Relaxed surfaces of ScSbO4 (P21/c)

Miller indices refer to the conventional cell with roughly a = 6.4 Å, b = 4.7 Å, c = 5.7 Å, beta = 124.0°. A slab's termination, or an adsorbate's site, needn't be the most stable one. Unless it was free, the lattice is the bulk crystal's, which may come from another functional.

A (011) slab (32 O, 8 Sb and 8 Sc atoms), relaxed in r2SCAN:
48
Lattice="6.3833 0 0 3.1461 6.6675 0 0 0 27.568" pbc="T T F"
O 6.249 6.481 7.399
O 0.12 0.146 7.479
Sc 4.772 0.023 8.44
Sb 1.638 0.016 8.611
O 4.667 2.174 8.58
O 8.102 4.551 8.603
O 1.693 2.076 8.655
O 4.662 4.636 8.798
Sc 6.391 3.378 8.941
Sb 3.178 3.341 8.955
O 3.092 0.015 9.977
O 0.109 0.115 10.045
O 3.145 3.265 10.879
O 6.507 3.422 10.909
Sb 0.044 0.044 11.998
Sc 3.244 0.049 11.97
O 8.066 5.358 12.019
O 4.939 1.307 12.054
O 1.551 1.387 12.203
Sb 1.611 3.376 12.216
O 4.69 5.463 12.154
Sc 4.807 3.383 12.303
O 3.107 3.351 13.439
O 6.504 3.467 13.523
O 9.5 6.644 14.045
O 3.368 0.093 14.129
Sc 1.668 0.06 15.265
Sb 4.864 0.068 15.352
O 4.924 2.057 15.365
O 4.931 4.648 15.414
O 1.536 2.137 15.514
O 7.937 4.753 15.549
Sc 3.23 3.395 15.598
Sb 6.43 3.399 15.57
O 6.351 0.021 16.659
O 3.329 0.178 16.689
O 6.365 3.328 17.523
O 3.382 3.428 17.591
Sc 0.083 0.065 18.627
Sb 3.296 0.103 18.613
O 4.959 5.475 18.77
O 4.781 1.368 18.913
O 1.807 1.269 18.988
Sb 4.836 3.427 18.957
O 7.902 5.56 18.965
Sc 1.702 3.42 19.128
O 6.354 3.298 20.089
O 3.372 3.63 20.169

A (001) slab (24 O, 6 Sb and 6 Sc atoms), relaxed in r2SCAN:
36
Lattice="4.7301 0 0 0 6.3833 0 0 0 28.4654" pbc="T T F"
O 1.774 6.232 7.33
O 1.509 3.267 7.438
Sc 2.184 1.581 8.287
Sb 2.277 4.74 8.394
O 3.382 3.29 9.135
O 3.411 6.26 9.213
O 0.848 1.444 9.785
O 1.027 4.83 9.898
Sc 4.683 3.145 10.71
Sb 4.688 6.337 10.71
O 3.698 1.466 11.589
O 3.839 4.83 11.617
O 1.492 3.02 12.141
O 1.321 0.028 12.176
Sb 2.331 1.528 13.06
Sc 2.324 4.718 13.052
O 3.331 3.034 13.943
O 3.183 0.031 13.963
O 0.966 1.594 14.522
O 0.818 4.597 14.503
Sb 4.696 3.1 15.406
Sc 4.689 6.293 15.413
O 3.857 1.608 16.325
O 3.686 4.6 16.289
O 1.474 6.181 16.848
O 1.333 3.162 16.876
Sc 2.318 1.483 17.756
Sb 2.323 4.674 17.756
O 3.392 6.181 18.567
O 3.213 3.184 18.68
O 1.017 1.338 19.33
O 1.046 4.751 19.252
Sb 4.642 6.271 20.071
Sc 4.549 3.046 20.178
O 3.875 1.361 21.027
O 4.139 4.779 21.135
